Relaxed structures: P213 CoSi(110) on F-43m InP(110)

1 cell of CoSi(110) on 1 of InP(110), with [001] along [1-10]; the film is strained by −4.9% and −4.9% in the plane and +4.4% along its normal. The learned potential PET-MAD placed the film on the substrate, for up to three pairs of terminations. DFT then relaxed up to 6 Å on each side of the interface, with the rest of the substrate held and the rest of the film rigid, and the same atoms of each slab alone.

The strained slab of P213 CoSi(110) alone (16 Co and 16 Si atoms), relaxed in r2SCAN+rVV10:
32
Lattice="4.162 0 0 0 5.886 0 0 0 25.6" pbc="T T F"
Si 3.328 3.686 6.573
Si 2.464 1.309 7.063
Co 1.252 3.141 7.22
Co 0.331 0.873 7.855
Co 2.446 5.203 8.063
Si 0.42 4.706 8.698
Co 3.307 2.901 8.756
Si 1.21 2.282 9.367
Si 3.283 0.797 9.748
Si 2.489 4.29 10.326
Co 1.227 0.192 10.403
Co 0.356 3.764 11.032
Co 2.444 2.252 11.331
Co 3.305 5.824 11.937
Si 0.412 1.729 12.008
Si 1.202 5.206 12.61
Si 3.282 3.736 12.995
Si 2.495 1.338 13.565
Co 1.224 3.126 13.619
Co 0.369 0.805 14.255
Co 2.441 5.192 14.523
Co 3.301 2.872 15.159
Si 0.406 4.647 15.23
Si 1.196 2.278 15.815
Si 3.282 0.782 16.179
Co 1.224 0.165 16.747
Si 2.493 4.25 16.87
Co 0.37 3.748 17.454
Co 2.436 2.197 17.674
Co 3.328 5.819 18.317
Si 0.397 1.752 18.439
Si 1.24 5.257 18.932
